Relaxed structures from a DFT study of AlMe2Cl adsorbed on α-cristobalite SiO2(101) with 2.4 OSiMe3 and 2.4 OH per nm²

They can include metastable forms and reference structures, such as a clean host or a free molecule. Learned potentials proposed many of the starting structures, and made any amorphous part.

A slab (AlC14ClH54O64Si36), relaxed in r2SCAN+rVV10 with the first 40 atoms held:
170
Lattice="12.8567 0 0 -2.0524 12.6918 0 0 0 33" pbc="T T F"
H 7.08 2.814 5
H 3.353 5.987 5
H -0.375 9.16 5
H 8.755 12.333 5
H 1.73 0.184 5.474
H 10.859 3.357 5.474
H 7.132 6.53 5.474
H 3.405 9.703 5.474
O 5.86 1.102 6.332
O 2.133 4.275 6.332
O 11.262 7.448 6.332
O 7.535 10.621 6.332
Si 6.589 2.542 6.355
Si 2.862 5.715 6.355
Si -0.866 8.888 6.355
Si 8.264 12.061 6.355
Si 2.254 0.294 6.843
O 9.267 0.518 6.773
Si 11.383 3.467 6.843
O 5.539 3.691 6.773
Si 7.656 6.64 6.843
O 1.812 6.864 6.773
Si 3.929 9.813 6.843
O 10.941 10.037 6.773
O 0 2.816 6.898
O 9.129 5.989 6.898
O 5.402 9.162 6.898
O 1.675 12.335 6.898
Si 5.232 0.017 7.345
O 2.383 1.84 7.29
Si 1.505 3.19 7.345
O 11.512 5.013 7.29
Si 10.634 6.363 7.345
O 7.785 8.186 7.29
Si 6.907 9.536 7.345
O 4.058 11.358 7.29
O 7.806 2.577 7.414
O 4.078 5.75 7.414
O 0.351 8.923 7.414
O 9.48 12.096 7.414
Si 9.103 1.723 7.834
Si 5.379 4.894 7.841
Si 1.648 8.067 7.835
O 10.414 2.667 7.865
O 6.682 5.846 7.863
O 2.955 9.015 7.864
Si 10.778 11.234 7.85
O -0.778 12.195 7.867
O 5.256 0.621 8.85
O 10.682 6.995 8.83
O 6.95 10.158 8.842
O 1.51 3.787 8.865
O 8.881 1.126 9.31
O 5.198 4.283 9.319
O 1.428 7.448 9.302
O 10.593 10.634 9.339
O 9.768 4.977 10.223
O 5.967 8.156 10.194
O 2.179 11.345 10.234
Si 4.884 0.127 10.348
O 0.581 1.834 10.331
Si 10.34 6.488 10.324
Si 6.579 9.646 10.331
Si 1.207 3.332 10.388
O 3.702 6.897 10.54
O 11.122 0.583 10.588
O 7.463 3.791 10.633
Si 9.6 1.119 10.748
Si 2.204 7.465 10.714
O -0.067 10.077 10.738
Si 5.938 4.299 10.755
Si -1.59 10.596 10.809
O 3.794 1.118 11.013
O 9.206 7.428 10.975
O 5.463 10.604 11.001
O 0.104 4.266 11.128
Si 12.578 0.805 11.211
Si 8.938 4.034 11.249
O 11.671 6.552 11.23
Si 5.149 7.189 11.202
O 6.192 0.145 11.285
O 2.538 3.377 11.292
O 2.261 8.963 11.315
O 7.87 9.658 11.287
Si 1.434 10.353 11.278
O 9.695 2.608 11.381
O 5.94 5.793 11.38
O -1.562 12.111 11.424
O 8.773 0.148 11.705
O 5.14 3.293 11.72
O 1.411 6.494 11.717
O 10.435 9.617 11.767
Si 3.756 2.48 11.884
Si 0.015 5.704 11.893
Si 9.066 8.763 11.896
Si 5.373 11.969 11.874
O 8.926 4.66 12.74
O 5.02 7.835 12.682
O 12.434 1.476 12.751
H 12.093 2.383 12.778
H 4.732 8.75 12.763
O 1.483 10.934 12.782
H 8.581 5.548 12.872
H 0.801 11.512 13.14
H -0.05 8.588 13.253
O 3.547 2.157 13.445
O 8.784 8.276 13.388
O 5.162 11.603 13.418
H 6.415 1.937 13.53
O -0.221 5.51 13.471
H 4.059 5.255 13.696
Cl 8.792 11.685 13.828
H 8.135 1.732 13.876
H 11.192 8.277 13.888
C -0.606 8.27 14.139
H 1.924 0.326 14.203
H 5.491 4.367 14.221
H 2.389 7.142 14.211
C 7.128 1.608 14.289
H -0.903 11.414 14.329
H 1.136 3.845 14.38
Al 12.232 0.529 14.454
C 4.472 4.644 14.502
H 7.23 5.896 14.694
Si 0.017 6.619 14.713
H 6.519 9.881 14.653
C -0.897 12.436 14.725
Si 3.484 3.1 14.827
H 5.802 8.273 14.837
H 2.354 12.484 14.756
Si 4.849 12.513 14.789
H -0.437 9.028 14.908
Si 8.252 8.129 14.957
H 7.056 2.29 15.139
H 11.524 2.927 15.139
H 8.934 5.706 15.124
C 1.823 6.855 15.1
C 1.686 3.364 15.189
C 6.598 8.932 15.182
H 3.051 10.92 15.161
C 8.042 6.308 15.299
C 3.145 11.997 15.326
H 1.235 2.388 15.381
H 4.532 5.275 15.392
C 11.366 1.916 15.532
H 2.301 5.983 15.539
H 10.284 1.758 15.574
H 1.908 7.677 15.818
H 9.77 9.885 15.808
H -0.583 12.367 15.771
H 7.069 12.109 15.859
H 10.894 5.863 16.004
H 1.544 3.957 16.094
C 9.5 8.874 16.12
C -0.891 5.948 16.189
H 10.41 8.282 16.197
H 6.442 9.126 16.246
C 6.029 12.154 16.182
H 5.211 1.96 16.256
C 4.16 2.233 16.324
H 7.753 6.171 16.346
H 2.981 12.193 16.386
H -0.525 4.955 16.454
H 3.585 1.338 16.563
H 11.727 1.935 16.565
H 5.784 11.226 16.697
H 7.989 0.276 16.909
H -0.752 6.599 17.056
H 9.059 8.937 17.119
H 4.051 2.927 17.163

A slab (AlC14ClH54O64Si36), relaxed in r2SCAN+rVV10 with the first 40 atoms held:
170
Lattice="12.8567 0 0 -2.0524 12.6918 0 0 0 33" pbc="T T F"
H 7.08 2.814 5
H 3.353 5.987 5
H -0.375 9.16 5
H 8.755 12.333 5
H 1.73 0.184 5.474
H 10.859 3.357 5.474
H 7.132 6.53 5.474
H 3.405 9.703 5.474
O 5.86 1.102 6.332
O 2.133 4.275 6.332
O 11.262 7.448 6.332
O 7.535 10.621 6.332
Si 6.589 2.542 6.355
Si 2.862 5.715 6.355
Si -0.866 8.888 6.355
Si 8.264 12.061 6.355
Si 2.254 0.294 6.843
O 9.267 0.518 6.773
Si 11.383 3.467 6.843
O 5.539 3.691 6.773
Si 7.656 6.64 6.843
O 1.812 6.864 6.773
Si 3.929 9.813 6.843
O 10.941 10.037 6.773
O 0 2.816 6.898
O 9.129 5.989 6.898
O 5.402 9.162 6.898
O 1.675 12.335 6.898
Si 5.232 0.017 7.345
O 2.383 1.84 7.29
Si 1.505 3.19 7.345
O 11.512 5.013 7.29
Si 10.634 6.363 7.345
O 7.785 8.186 7.29
Si 6.907 9.536 7.345
O 4.058 11.358 7.29
O 7.806 2.577 7.414
O 4.078 5.75 7.414
O 0.351 8.923 7.414
O 9.48 12.096 7.414
Si 9.104 1.722 7.834
Si 5.378 4.894 7.841
Si 1.648 8.068 7.836
Si 10.778 11.234 7.848
O 10.414 2.667 7.865
O 6.683 5.845 7.863
O 2.956 9.016 7.864
O -0.778 12.196 7.868
O 10.686 6.994 8.83
O 6.957 10.161 8.841
O 5.253 0.614 8.853
O 1.505 3.784 8.867
O 8.893 1.118 9.31
O 5.192 4.286 9.319
O 1.428 7.461 9.307
O 10.588 10.626 9.331
O 9.787 4.953 10.201
O 5.972 8.155 10.182
Si 10.348 6.465 10.317
Si 6.587 9.641 10.328
O 2.205 11.345 10.278
Si 4.903 0.132 10.361
O 0.625 1.818 10.351
Si 1.228 3.328 10.394
O 3.701 6.916 10.54
O 11.148 0.603 10.596
O 7.466 3.804 10.609
Si 9.62 1.121 10.744
Si 2.201 7.475 10.722
O -0.06 10.077 10.715
Si 5.941 4.306 10.751
Si -1.587 10.574 10.795
O 3.822 1.126 11.033
O 9.198 7.388 10.973
O 5.478 10.601 11.005
Si 12.608 0.798 11.223
Si 8.938 4.033 11.233
O 0.118 4.243 11.151
O 11.676 6.529 11.226
Si 5.151 7.196 11.197
O 6.236 0.162 11.269
O 2.567 3.388 11.282
O 2.246 8.964 11.346
O 7.881 9.642 11.283
Si 1.424 10.361 11.305
O 9.678 2.602 11.386
O 5.943 5.801 11.373
O -1.582 12.078 11.431
O 8.827 0.118 11.707
O 5.159 3.302 11.726
O 1.415 6.481 11.708
O 10.442 9.573 11.738
Si 3.773 2.491 11.899
Si 0.023 5.692 11.899
Si 9.068 8.728 11.884
Si 5.399 11.972 11.868
O 8.925 4.674 12.718
O 5.037 7.847 12.675
O 12.476 1.442 12.772
H 12.301 2.394 12.832
H 8.573 5.561 12.841
H 4.711 8.749 12.758
O 1.425 10.948 12.802
H 8.415 11.757 13.109
H -0.112 8.584 13.217
H 0.712 11.479 13.182
O 8.79 8.262 13.383
O 5.2 11.62 13.417
H 6.296 1.937 13.532
O 3.557 2.188 13.457
O -0.207 5.519 13.479
H 9.768 10.791 13.712
H 8.038 1.785 13.772
H 4.143 5.265 13.76
H 11.158 8.235 13.895
C 9.091 11.61 13.955
H 2.371 7.279 14.145
C -0.636 8.272 14.124
C 7.062 1.635 14.246
H 5.564 4.343 14.25
H 1.212 3.94 14.442
Al 12.189 0.483 14.452
C 4.554 4.629 14.548
H 6.514 9.836 14.634
H 7.246 5.848 14.653
Si 0.043 6.646 14.707
H 5.809 8.231 14.846
H 8.47 11.273 14.788
H 2.392 12.361 14.808
Si 4.873 12.541 14.779
Si 3.529 3.103 14.856
H -0.477 9.058 14.867
Cl -0.686 12.514 14.909
C 1.852 6.931 15.041
Si 8.258 8.086 14.952
H 7.023 2.319 15.096
H 8.945 5.671 15.114
H 11.789 2.932 15.235
C 6.604 8.897 15.18
H 3.187 10.851 15.233
C 1.756 3.452 15.251
C 8.044 6.265 15.273
H 10.338 1.956 15.396
H 2.381 6.06 15.421
C 3.221 11.936 15.372
C 11.427 1.938 15.517
H 1.27 2.504 15.48
H 4.632 5.24 15.451
H 1.932 7.724 15.79
H 7.141 12.567 15.808
H 9.836 9.786 15.892
H 10.97 5.82 16.028
H 1.673 4.08 16.141
C 9.508 8.779 16.147
C 6.134 12.298 16.125
C -0.819 5.964 16.205
H 10.392 8.148 16.223
H 6.448 9.103 16.242
H 5.234 1.905 16.269
C 4.186 2.186 16.332
H 7.738 6.124 16.314
H 3.062 12.147 16.43
H 3.594 1.293 16.53
H -0.403 4.996 16.488
H 6.153 11.287 16.528
H 11.624 1.83 16.588
H 7.913 0.281 16.943
H -0.708 6.638 17.057
H 9.048 8.818 17.139
H 4.073 2.855 17.192

A slab (AlC14ClH54O64Si36), relaxed in r2SCAN+rVV10 with the first 40 atoms held:
170
Lattice="12.8567 0 0 -2.0524 12.6918 0 0 0 33" pbc="T T F"
H 7.08 2.814 5
H 3.353 5.987 5
H -0.375 9.16 5
H 8.755 12.333 5
H 1.73 0.184 5.474
H 10.859 3.357 5.474
H 7.132 6.53 5.474
H 3.405 9.703 5.474
O 5.86 1.102 6.332
O 2.133 4.275 6.332
O 11.262 7.448 6.332
O 7.535 10.621 6.332
Si 6.589 2.542 6.355
Si 2.862 5.715 6.355
Si -0.866 8.888 6.355
Si 8.264 12.061 6.355
Si 2.254 0.294 6.843
O 9.267 0.518 6.773
Si 11.383 3.467 6.843
O 5.539 3.691 6.773
Si 7.656 6.64 6.843
O 1.812 6.864 6.773
Si 3.929 9.813 6.843
O 10.941 10.037 6.773
O 0 2.816 6.898
O 9.129 5.989 6.898
O 5.402 9.162 6.898
O 1.675 12.335 6.898
Si 5.232 0.017 7.345
O 2.383 1.84 7.29
Si 1.505 3.19 7.345
O 11.512 5.013 7.29
Si 10.634 6.363 7.345
O 7.785 8.186 7.29
Si 6.907 9.536 7.345
O 4.058 11.358 7.29
O 7.806 2.577 7.414
O 4.078 5.75 7.414
O 0.351 8.923 7.414
O 9.48 12.096 7.414
Si 9.103 1.722 7.837
Si 5.376 4.888 7.848
Si 1.649 8.069 7.834
Si 10.78 11.24 7.841
O 10.41 2.67 7.864
O 6.676 5.85 7.868
O 2.959 9.013 7.865
O -0.772 12.191 7.863
O 5.284 0.649 8.83
O 1.552 3.816 8.841
O 10.65 6.963 8.851
O 6.908 10.13 8.866
O 8.883 1.111 9.307
O 5.185 4.281 9.331
O 1.44 7.465 9.311
O 10.596 10.633 9.319
O 0.566 1.811 10.181
O 2.336 11.299 10.205
Si 4.947 0.121 10.318
Si 1.181 3.297 10.328
O 9.655 5.004 10.281
Si 10.302 6.482 10.361
O 6.031 8.166 10.357
Si 6.633 9.677 10.395
O 11.155 0.567 10.543
O 3.696 6.952 10.599
O 0.015 10.152 10.608
Si 9.656 1.128 10.722
O 7.393 3.729 10.713
Si 2.167 7.468 10.746
Si -1.51 10.654 10.749
Si 5.867 4.229 10.796
O 3.797 1.044 10.972
O 0.073 4.256 11.009
O 9.225 7.474 11.041
O 5.522 10.593 11.147
O 6.275 0.188 11.225
Si 12.606 0.85 11.198
Si 5.156 7.146 11.226
Si 1.486 10.38 11.237
O 9.704 2.62 11.34
O 2.477 3.299 11.28
Si 8.877 4.014 11.304
O 11.64 6.514 11.261
O 7.973 9.74 11.28
O 5.875 5.733 11.432
O 2.223 8.949 11.389
O -1.507 12.149 11.372
O 8.87 0.14 11.714
O 5.037 3.232 11.74
O 1.374 6.462 11.706
O 10.566 9.649 11.725
Si 3.664 2.385 11.882
Si -0.006 5.631 11.866
Si 9.177 8.843 11.902
Si 5.425 12.04 11.899
O 12.492 1.503 12.676
O 1.471 11.02 12.721
H 12.166 2.405 12.755
O 8.876 4.591 12.805
O 5.023 7.788 12.776
H 4.85 8.74 12.838
H 1.113 11.904 12.848
H 7.343 2.23 13.237
H 8.17 5.13 13.187
H 2.958 5.436 13.184
O 3.383 1.92 13.381
O -0.217 5.291 13.416
H -1.06 8.326 13.467
O 8.961 8.549 13.461
O 5.189 11.856 13.476
H 4.343 4.462 13.699
H 9.453 11.641 13.69
H 0.661 8.13 13.804
H 5.743 1.883 13.885
C 3.68 5.278 13.987
C 6.801 1.913 14.132
H 9.813 0.889 14.195
C -0.343 8.009 14.225
H 10.907 10.77 14.18
H 6.583 10.285 14.442
Al 4.741 6.838 14.463
C 9.894 11.037 14.488
H 1.147 3.554 14.632
H -0.27 12.235 14.612
Si 7.467 0.283 14.715
H 9.805 6.192 14.727
H 0.395 1.969 14.841
Si -0.564 6.232 14.76
Si 8.916 9.491 14.843
Si 2.84 1.753 14.946
H 6.949 2.694 14.883
H 3.11 4.929 14.851
Cl 6.774 6.166 14.91
C 9.269 0.57 15.087
H 10.504 4.627 15.122
H -0.411 8.703 15.065
H 1.411 12.012 15.12
C 1.21 2.611 15.175
H 4.229 9.295 15.153
C 7.135 9.792 15.242
C 10.597 5.702 15.294
C 0.521 12.628 15.256
H 6.669 8.828 15.448
H 9.971 11.674 15.373
C 3.995 8.296 15.536
H 7.731 12.402 15.508
H 2.903 8.219 15.56
H 9.331 1.386 15.813
H 4.457 3.409 15.895
H 1.67 6.079 15.861
H 3.464 12.132 15.993
C 4.103 2.409 16.148
H 7.035 10.397 16.145
H 4.972 1.756 16.223
H 1.063 2.82 16.237
C 0.631 5.934 16.154
C 4.528 12.275 16.191
H 10.661 8.353 16.258
C 9.614 8.636 16.337
H 0.181 12.491 16.287
H 10.428 5.892 16.354
H 4.94 11.303 16.467
H 0.528 4.944 16.596
H 9.029 7.751 16.59
H 4.336 8.279 16.576
H 0.406 6.669 16.934
H 6.676 0.245 17.054
H 3.643 2.457 17.139
H 9.524 9.341 17.17

A slab (AlC14ClH54O64Si36), relaxed in r2SCAN+rVV10 with the first 40 atoms held:
170
Lattice="12.8567 0 0 -2.0524 12.6918 0 0 0 33" pbc="T T F"
H 7.08 2.814 5
H 3.353 5.987 5
H -0.375 9.16 5
H 8.755 12.333 5
H 1.73 0.184 5.474
H 10.859 3.357 5.474
H 7.132 6.53 5.474
H 3.405 9.703 5.474
O 5.86 1.102 6.332
O 2.133 4.275 6.332
O 11.262 7.448 6.332
O 7.535 10.621 6.332
Si 6.589 2.542 6.355
Si 2.862 5.715 6.355
Si -0.866 8.888 6.355
Si 8.264 12.061 6.355
Si 2.254 0.294 6.843
O 9.267 0.518 6.773
Si 11.383 3.467 6.843
O 5.539 3.691 6.773
Si 7.656 6.64 6.843
O 1.812 6.864 6.773
Si 3.929 9.813 6.843
O 10.941 10.037 6.773
O 0 2.816 6.898
O 9.129 5.989 6.898
O 5.402 9.162 6.898
O 1.675 12.335 6.898
Si 5.232 0.017 7.345
O 2.383 1.84 7.29
Si 1.505 3.19 7.345
O 11.512 5.013 7.29
Si 10.634 6.363 7.345
O 7.785 8.186 7.29
Si 6.907 9.536 7.345
O 4.058 11.358 7.29
O 7.806 2.577 7.414
O 4.078 5.75 7.414
O 0.351 8.923 7.414
O 9.48 12.096 7.414
Si 9.103 1.722 7.836
Si 5.376 4.888 7.847
Si 1.649 8.068 7.834
Si 10.78 11.24 7.841
O 10.41 2.67 7.864
O 6.676 5.85 7.868
O 2.959 9.013 7.865
O -0.772 12.191 7.863
O 5.285 0.648 8.831
O 1.556 3.814 8.842
O 10.656 6.959 8.853
O 6.906 10.13 8.867
O 8.882 1.114 9.306
O 5.186 4.28 9.33
O 1.438 7.464 9.31
O 10.595 10.632 9.32
O 0.56 1.813 10.182
O 2.322 11.302 10.198
Si 4.939 0.121 10.317
Si 1.18 3.297 10.328
O 9.654 5.002 10.277
O 6.019 8.167 10.348
Si 10.301 6.48 10.361
Si 6.624 9.675 10.394
O 11.151 0.566 10.545
O 3.689 6.944 10.599
O 0.006 10.145 10.616
Si 9.652 1.129 10.722
O 7.392 3.729 10.72
Si 2.163 7.469 10.745
Si 5.865 4.229 10.796
Si -1.517 10.653 10.753
O 3.79 1.047 10.967
O 0.072 4.262 10.999
O 9.22 7.477 11.027
O 5.513 10.592 11.147
O 6.263 0.183 11.231
Si 12.602 0.85 11.198
Si 5.151 7.145 11.223
Si 1.481 10.379 11.234
O 9.701 2.62 11.343
O 2.47 3.297 11.289
Si 8.878 4.015 11.305
O 11.63 6.51 11.274
O 7.959 9.734 11.286
O 5.873 5.734 11.43
O 2.226 8.951 11.383
O -1.51 12.15 11.372
O 8.861 0.14 11.707
O 5.034 3.231 11.738
O 1.365 6.472 11.71
O 10.552 9.655 11.729
Si 3.661 2.384 11.884
Si -0.008 5.629 11.868
Si 9.168 8.838 11.899
Si 5.419 12.038 11.9
O 12.49 1.5 12.677
O 1.472 11.019 12.719
H 12.158 2.401 12.761
O 8.881 4.604 12.802
O 5.021 7.79 12.771
H 4.844 8.741 12.832
H 1.115 11.903 12.846
H 3.013 5.418 13.103
H 7.345 2.235 13.21
H 8.167 5.134 13.181
O 3.389 1.913 13.383
O -0.204 5.271 13.416
O 8.954 8.529 13.455
O 5.194 11.864 13.48
H -1.185 8.274 13.556
H 4.36 4.449 13.714
H 0.56 8.131 13.769
H 9.562 11.6 13.776
H 5.761 1.89 13.895
C 3.683 5.269 13.953
H 9.834 0.911 14.127
C 6.824 1.926 14.12
C -0.407 7.973 14.257
H 10.975 10.667 14.272
H 6.617 10.286 14.437
Al 4.73 6.832 14.452
H 1.106 3.476 14.634
C 9.963 10.959 14.564
Si 7.503 0.301 14.705
H -0.195 12.183 14.669
H 0.411 1.866 14.849
H 3.055 4.934 14.781
H 9.85 5.98 14.822
Si -0.528 6.184 14.784
H 6.986 2.714 14.861
Cl 6.762 6.166 14.912
Si 8.928 9.436 14.859
C 9.315 0.582 15.031
Si 2.861 1.736 14.953
H -0.437 8.653 15.111
H 1.51 12.017 15.113
C 1.202 2.538 15.182
H 10.662 4.479 15.247
H 4.336 9.283 15.228
C 7.155 9.797 15.249
C 0.607 12.606 15.279
C 10.686 5.564 15.385
H 2.882 8.312 15.386
H 7.788 12.408 15.425
C 3.97 8.291 15.512
H 6.662 8.852 15.478
H 10.039 11.565 15.471
H 9.402 1.39 15.765
H 1.743 6.246 15.808
H 4.425 3.45 15.892
H 3.525 12.176 16.036
C 4.108 2.439 16.145
C 0.743 5.948 16.123
H 7.074 10.427 16.137
H 4.999 1.817 16.216
H 1.045 2.744 16.243
C 4.593 12.318 16.209
H 10.622 8.226 16.273
C 9.573 8.506 16.331
H 0.312 12.467 16.324
H 10.527 5.774 16.443
H 0.786 4.932 16.512
H 8.98 7.61 16.516
H 5.008 11.35 16.495
H 4.162 8.187 16.584
H 0.456 6.605 16.951
H 6.762 0.304 17.058
H 3.652 2.47 17.139
H 9.454 9.166 17.196

A slab (AlC14ClH54O64Si36), relaxed in r2SCAN+rVV10 with the first 40 atoms held:
170
Lattice="12.8567 0 0 -2.0524 12.6918 0 0 0 33" pbc="T T F"
H 7.08 2.814 5
H 3.353 5.987 5
H -0.375 9.16 5
H 8.755 12.333 5
H 1.73 0.184 5.474
H 10.859 3.357 5.474
H 7.132 6.53 5.474
H 3.405 9.703 5.474
O 5.86 1.102 6.332
O 2.133 4.275 6.332
O 11.262 7.448 6.332
O 7.535 10.621 6.332
Si 6.589 2.542 6.355
Si 2.862 5.715 6.355
Si -0.866 8.888 6.355
Si 8.264 12.061 6.355
Si 2.254 0.294 6.843
O 9.267 0.518 6.773
Si 11.383 3.467 6.843
O 5.539 3.691 6.773
Si 7.656 6.64 6.843
O 1.812 6.864 6.773
Si 3.929 9.813 6.843
O 10.941 10.037 6.773
O 0 2.816 6.898
O 9.129 5.989 6.898
O 5.402 9.162 6.898
O 1.675 12.335 6.898
Si 5.232 0.017 7.345
O 2.383 1.84 7.29
Si 1.505 3.19 7.345
O 11.512 5.013 7.29
Si 10.634 6.363 7.345
O 7.785 8.186 7.29
Si 6.907 9.536 7.345
O 4.058 11.358 7.29
O 7.806 2.577 7.414
O 4.078 5.75 7.414
O 0.351 8.923 7.414
O 9.48 12.096 7.414
Si 9.103 1.723 7.836
Si 1.648 8.067 7.838
Si 10.778 11.238 7.846
O 10.412 2.669 7.866
Si 5.375 4.888 7.854
O 6.68 5.844 7.865
O 2.956 9.015 7.867
O -0.773 12.189 7.866
O 5.28 0.652 8.829
O 1.559 3.805 8.842
O 10.69 6.975 8.839
O 6.906 10.149 8.854
O 8.872 1.142 9.318
O 5.185 4.295 9.346
O 1.419 7.468 9.316
O 10.574 10.638 9.33
O 0.48 1.873 10.232
O 9.564 5.054 10.223
O 2.161 11.407 10.216
Si 4.852 0.2 10.316
Si 1.114 3.356 10.328
Si 10.24 6.521 10.32
O 5.871 8.232 10.288
Si 6.51 9.715 10.365
O 11.087 0.589 10.631
O 3.619 6.917 10.671
O -0.084 10.114 10.713
Si 9.593 1.178 10.758
O 7.337 3.749 10.801
Si 5.828 4.322 10.833
Si 2.121 7.504 10.766
Si -1.595 10.671 10.792
O 3.74 1.217 10.892
O -0.001 4.379 10.893
O 9.135 7.556 10.879
O 5.422 10.713 11.033
Si 12.552 0.883 11.246
O 6.134 0.247 11.29
Si 8.843 4.073 11.297
O 11.5 6.556 11.328
Si 5.083 7.227 11.285
O 2.212 9.015 11.346
O 7.812 9.762 11.32
Si 1.41 10.416 11.256
O 9.663 2.68 11.364
O 2.358 3.395 11.351
O 5.897 5.838 11.404
O -1.551 12.181 11.379
O 8.747 0.238 11.745
O 4.928 3.407 11.812
Si -0.093 5.687 11.843
O 1.249 6.587 11.76
Si 9.044 8.853 11.837
O 10.402 9.728 11.777
Si 3.593 2.495 11.881
Si 5.322 12.091 11.885
O 12.47 1.502 12.74
O 1.427 11.038 12.75
O 8.901 4.721 12.785
O 4.998 7.849 12.782
H 12.115 2.389 12.858
H 8.524 5.597 12.914
H 4.457 8.637 12.908
H 1.037 11.905 12.894
H 7.514 2.237 13.289
O 8.806 8.339 13.343
O 3.324 1.956 13.362
O -0.275 5.224 13.37
O 5.114 11.837 13.462
H 5.86 1.964 13.829
H 0.148 8.29 13.828
H 11.281 7.94 13.97
C 6.904 1.923 14.139
H 2.705 8.547 14.248
H 9.402 11.275 14.235
H 9.857 0.499 14.296
H 6.375 10.091 14.335
H 0.967 3.403 14.49
C -0.612 7.835 14.47
H 3.655 10.011 14.524
Si 7.422 0.235 14.719
H 2.269 6.217 14.689
H -0.307 12.225 14.665
Si -0.192 6.054 14.816
H 6.297 8.384 14.782
H 10.712 10.234 14.789
Si 2.785 1.762 14.921
H 7.05 2.666 14.927
H 5.01 5.94 14.883
Si 8.595 9.005 14.852
H 0.324 1.844 14.999
C 3.189 9.152 15.019
C 6.767 9.347 15.027
C 9.673 10.516 14.972
H 1.401 12.023 15.086
C 9.227 0.297 15.165
C 1.125 2.564 15.168
C 0.516 12.636 15.26
H -0.637 8.419 15.394
H 10.468 5.176 15.504
C 1.55 6.012 15.486
H 2.39 9.568 15.641
H 7.518 12.066 15.631
H 4.271 3.551 15.755
H 9.387 1.106 15.884
C 11.469 5.185 15.939
C 5.088 6.313 15.907
H 8.561 6.772 15.9
H 1.823 5.066 15.952
H 9.618 10.977 15.961
H 3.332 12.242 15.973
H 4.965 1.971 16.105
C 4.032 2.531 16.065
H 11.782 4.147 16.07
C 9.024 7.734 16.133
Al 4.441 8.134 16.11
H 6.545 9.653 16.055
H 1.042 2.932 16.193
H 6.129 6.22 16.23
H 1.655 6.8 16.24
H 10.097 7.574 16.225
C 4.397 12.333 16.184
H 0.231 12.514 16.309
H 4.747 11.361 16.537
H 4.504 5.653 16.556
H 11.41 5.644 16.928
H 6.566 0.343 17.015
H 3.627 2.576 17.08
H 8.645 8.05 17.109
Cl 4.738 8.905 18.081
